Relaxed structures: Ag2Ga with Au on 4 of 18 Ag sites and Sb on 2 of 9 Ga sites

The cell and atoms relaxed within their starting symmetry. The learned potential PET-MAD chose the sites of any additives.

The crystal (Ag14Au4Ga7Sb2), relaxed in r2SCAN:
{"group": "Cm", "cell": {"a": 9.739, "b": 13.439, "c": 8.625, "beta": 121.85}, "sites": [["Ag", "2a", 0.0387, 0, 0.4107], ["Ag", "2a", 0.2122, 0.5, 0.0657], ["Ag", "2a", 0.3788, 0, 0.7176], ["Ag", "2a", 0.4279, 0, 0.1537], ["Ag", "4b", 0.0588, 0.3134, 0.3919], ["Ag", "4b", 0.133, 0.3471, 0.7648], ["Ag", "4b", 0.2217, 0.1758, 0.0517], ["Ag", "4b", 0.4006, 0.3215, 0.7004], ["Ag", "4b", 0.4441, 0.3536, 0.1162], ["Au", "2a", 0.1076, 0, 0.7956], ["Au", "2a", 0.2576, 0.5, 0.4542], ["Au", "4b", 0.2822, 0.1522, 0.43], ["Ga", "2a", 0.0088, 0.5, 0.5085], ["Ga", "2a", 0.1653, 0, 0.1798], ["Ga", "2a", 0.3533, 0.5, 0.8393], ["Ga", "4b", 0.1686, 0.1613, 0.6582], ["Ga", "4b", 0.3239, 0.3337, 0.3366], ["Sb", "4b", 0.4921, 0.1673, 0.9878]]}
